Relaxed structures: I4/mmm Ba2ZrO4(001) on P63mc BeO(10-10)

2 cells of Ba2ZrO4(001) on 3 of BeO(10-10), with [010] along [0001]; the film is strained by +4.4% and −3.5% in the plane and +0.0% along its normal. The learned potential PET-MAD placed the film on the substrate, for up to three pairs of terminations. DFT then relaxed up to 6 Å on each side of the interface, with the rest of the substrate held and the rest of the film rigid, and the same atoms of each slab alone.

The interface (12 Ba, 42 Be, 66 O and 6 Zr atoms), relaxed in r2SCAN+rVV10:
126
Lattice="0 4.3662 0 -8.0661 0 0 0 0 48" pbc="T T F"
O -5.379 2.743 6.927
O -2.69 2.743 6.927
O -0.001 2.743 6.927
Be -5.379 4.226 7.149
Be -2.69 4.226 7.149
Be -0.002 4.226 7.149
O -6.724 0.538 7.627
O -4.035 0.538 7.627
O -1.346 0.538 7.627
Be -6.723 2.197 7.561
Be -4.034 2.197 7.561
Be -1.345 2.197 7.561
O -6.723 2.722 9.219
O -4.034 2.722 9.219
O -1.345 2.722 9.219
Be -6.722 4.351 9.25
Be -4.033 4.351 9.25
Be -1.344 4.351 9.25
O -5.377 0.537 9.978
O -2.689 0.537 9.978
O 0 0.537 9.978
Be -5.378 2.193 9.971
Be -2.689 2.193 9.971
Be -0.001 2.193 9.971
Be -5.377 0 11.532
Be -2.689 0 11.532
Be 0 0 11.532
O -5.377 2.716 11.532
O -2.689 2.716 11.532
O 0 2.716 11.532
O -6.722 0.533 12.308
O -4.033 0.533 12.308
O -1.344 0.533 12.308
Be -6.722 2.183 12.308
Be -4.033 2.183 12.308
Be -1.344 2.183 12.308
Be -6.722 0 13.861
Be -4.033 0 13.861
Be -1.344 0 13.861
O -6.722 2.716 13.861
O -4.033 2.716 13.861
O -1.344 2.716 13.861
O -5.377 0.533 14.637
O -2.689 0.533 14.637
O 0 0.533 14.637
Be -5.377 2.183 14.637
Be -2.689 2.183 14.637
Be 0 2.183 14.637
Be -5.377 0 16.189
Be -2.689 0 16.189
Be 0 0 16.189
O -5.377 2.716 16.189
O -2.689 2.716 16.189
O 0 2.716 16.189
O -6.722 0.533 16.965
O -4.033 0.533 16.965
O -1.344 0.533 16.965
Be -6.722 2.183 16.965
Be -4.033 2.183 16.965
Be -1.344 2.183 16.965
Be -6.722 0.004 18.507
Be -4.016 0.003 18.514
Be -1.361 0.004 18.514
O -6.722 2.714 18.525
O -4.008 2.718 18.541
O -1.369 2.719 18.541
O -5.364 0.538 19.244
O -0.013 0.538 19.244
O -2.689 0.528 19.295
Be -5.336 2.177 19.257
Be -0.042 2.177 19.257
Be -2.688 2.174 19.409
Be -5.328 0.008 20.808
Be -0.049 0.008 20.808
O -5.378 2.731 20.853
O 0 2.731 20.854
Be -2.688 4.363 20.858
O -2.689 2.708 21.06
Be -6.722 2.068 21.174
O -6.722 0.585 21.42
O -4.048 0.526 21.564
O -1.329 0.526 21.564
Be -4.142 2.098 21.822
Be -1.236 2.098 21.822
O -4.492 2.309 23.485
O -0.888 2.309 23.486
Ba -2.691 4.358 23.73
Ba -6.726 4.26 23.751
O -6.724 2.083 25.452
Zr -4.698 2.185 25.62
Zr -0.684 2.185 25.622
O -4.727 4.352 25.674
O -0.656 4.352 25.676
O -2.691 2.107 25.804
Ba -6.724 0.017 27.613
Ba -2.692 4.353 27.6
O -4.801 2.208 27.721
O -0.58 2.208 27.722
O -6.724 0.016 30.209
O -2.691 0.016 30.209
Ba -4.707 2.199 30.344
Ba -0.674 2.199 30.344
Zr -6.724 0.017 32.326
O -4.707 0.013 32.327
Zr -2.691 0.017 32.326
O -0.674 0.013 32.327
O -6.724 2.201 32.326
O -2.691 2.201 32.326
Ba -4.707 2.199 34.309
Ba -0.674 2.199 34.309
O -6.724 0.015 34.443
O -2.691 0.015 34.443
O -4.711 2.208 36.898
O -0.678 2.208 36.898
Ba -6.727 0.015 37.04
Ba -2.694 0.015 37.04
O -6.726 2.174 39.011
Zr -4.711 2.203 39.046
O -2.693 2.174 39.011
Zr -0.678 2.203 39.046
O -4.708 0.011 39.061
O -0.675 0.011 39.061
Ba -6.722 0.017 40.985
Ba -2.689 0.017 40.985
O -4.716 2.202 41.105
O -0.683 2.202 41.105

The strained slab of I4/mmm Ba2ZrO4(001) alone (12 Ba, 24 O and 6 Zr atoms), relaxed in r2SCAN+rVV10:
42
Lattice="0 4.3662 0 -8.0661 0 0 0 0 30.72" pbc="T T F"
O -4.71 2.013 6.577
O -0.676 2.013 6.577
Ba -6.726 0.183 6.666
Ba -2.693 0.183 6.666
Zr -4.71 2.235 8.638
Zr -0.676 2.235 8.637
O -4.709 4.298 8.627
O -0.676 4.298 8.627
O -6.726 2.016 8.658
O -2.693 2.017 8.658
Ba -6.725 0.046 10.641
Ba -2.692 0.046 10.641
O -4.709 2.115 10.768
O -0.677 2.115 10.768
O -6.722 0.022 13.243
O -2.689 0.022 13.243
Ba -4.705 2.205 13.377
Ba -0.672 2.205 13.377
Zr -6.722 0.023 15.36
O -4.705 0.019 15.36
Zr -2.689 0.023 15.36
O -0.672 0.019 15.36
O -6.722 2.208 15.359
O -2.689 2.208 15.359
Ba -4.705 2.205 17.342
Ba -0.672 2.205 17.342
O -6.722 0.021 17.477
O -2.689 0.021 17.477
O -4.709 2.214 19.931
O -0.676 2.214 19.931
Ba -6.724 0.021 20.073
Ba -2.691 0.021 20.073
O -6.724 2.181 22.044
O -2.691 2.181 22.044
O -4.706 0.018 22.095
O -0.673 0.018 22.095
Zr -4.708 2.21 22.079
Zr -0.675 2.21 22.079
Ba -6.72 0.024 24.019
Ba -2.687 0.024 24.019
O -4.714 2.209 24.139
O -0.681 2.209 24.139
